Relaxed surfaces of GaZnAg6 (P4/mmm)

Miller indices refer to the conventional cell with roughly a = 4.1 Å, c = 8.1 Å. A slab's termination, or an adsorbate's site, needn't be the most stable one. Unless it was free, the lattice is the bulk crystal's, which may come from another functional.

A (112) slab with O added as an adsorbate (24 Ag, 4 Ga, 1 O and 4 Zn atoms), relaxed in RPBE with the first 16 atoms held:
33
Lattice="5.8941 0 0 0 10.193 0 0 0 21.6348" pbc="T T F"
Ag 0 1.68 5.909
Ag 1.479 4.242 5.931
Ag 4.416 4.242 5.931
Ga 0 6.799 5.892
Zn 2.947 1.686 5.962
Ag 2.947 6.79 5.953
Ag 1.462 9.346 5.95
Ag 4.432 9.346 5.95
Ag 1.465 2.515 8.331
Ag 4.429 2.515 8.331
Ga 2.947 5.096 8.324
Zn 0 10.165 8.334
Ag 0 5.082 8.41
Ag 1.472 7.642 8.41
Ag 4.422 7.642 8.41
Ag 2.947 10.162 8.356
Ag 1.477 0.853 10.743
Ag 1.524 5.955 10.745
Ag 4.437 0.832 10.753
Ga 5.877 3.33 10.814
Ag 2.973 3.38 10.755
Ag 4.453 5.924 10.84
Ag 0.029 8.511 10.763
Zn 2.958 8.512 10.772
Ag 1.424 4.29 13.092
Zn 0.001 6.811 13.138
Ag 4.415 9.261 13.117
Ag 0.093 1.651 13.239
Ag 2.907 6.81 13.189
Ag 1.484 9.278 13.175
Ag 4.412 4.372 13.302
Ga 2.674 1.427 13.844
O 4.119 2.369 14.365

A (112) slab with O added as an adsorbate (24 Ag, 4 Ga, 1 O and 4 Zn atoms), relaxed in RPBE with the first 16 atoms held:
33
Lattice="5.8941 0 0 0 10.193 0 0 0 21.6348" pbc="T T F"
Ag 0 1.68 5.909
Ag 1.479 4.242 5.931
Ag 4.416 4.242 5.931
Ga 0 6.799 5.892
Zn 2.947 1.686 5.962
Ag 2.947 6.79 5.953
Ag 1.462 9.346 5.95
Ag 4.432 9.346 5.95
Ag 1.465 2.515 8.331
Ag 4.429 2.515 8.331
Ga 2.947 5.096 8.324
Zn 0 10.165 8.334
Ag 0 5.082 8.41
Ag 1.472 7.642 8.41
Ag 4.422 7.642 8.41
Ag 2.947 10.162 8.356
Ag 2.958 3.355 10.734
Ag 4.38 5.942 10.741
Ag 1.471 0.807 10.751
Ag 4.424 0.817 10.768
Ga 5.888 3.293 10.809
Ag 1.448 5.913 10.795
Zn 2.962 8.518 10.808
Ag 5.869 8.488 10.79
Ag 4.467 4.275 13.121
Ag 1.514 9.249 13.113
Ag 0.087 1.662 13.248
Ag 1.494 4.284 13.22
Zn 0.009 6.774 13.164
Ag 2.964 6.771 13.182
Ag 4.481 9.199 13.273
Ga 2.684 1.951 13.839
O 4.089 0.986 14.408

A (112) slab (24 Ag, 4 Ga and 4 Zn atoms), relaxed in RPBE with the first 16 atoms held:
32
Lattice="5.8941 0 0 0 10.193 0 0 0 21.6348" pbc="T T F"
Ag 0 1.68 5.909
Ag 1.479 4.242 5.931
Ag 4.416 4.242 5.931
Ga 0 6.799 5.892
Zn 2.947 1.686 5.962
Ag 2.947 6.79 5.953
Ag 1.462 9.346 5.95
Ag 4.432 9.346 5.95
Ag 1.465 2.515 8.331
Ag 4.429 2.515 8.331
Ga 2.947 5.096 8.324
Zn 0 10.165 8.334
Ag 0 5.082 8.41
Ag 1.472 7.642 8.41
Ag 4.422 7.642 8.41
Ag 2.947 10.162 8.356
Ag 1.469 0.812 10.723
Ag 4.414 0.816 10.735
Ag 2.943 3.372 10.74
Ga 0 3.341 10.84
Ag 1.482 5.943 10.811
Ag 4.415 5.943 10.808
Zn 2.945 8.486 10.817
Ag 5.893 8.491 10.78
Ag 0.016 1.665 13.207
Ag 1.476 4.221 13.223
Ag 4.435 4.215 13.219
Ag 2.952 6.775 13.217
Zn 5.892 6.78 13.161
Ag 1.491 9.308 13.182
Ag 4.412 9.3 13.183
Ga 2.952 1.659 13.311
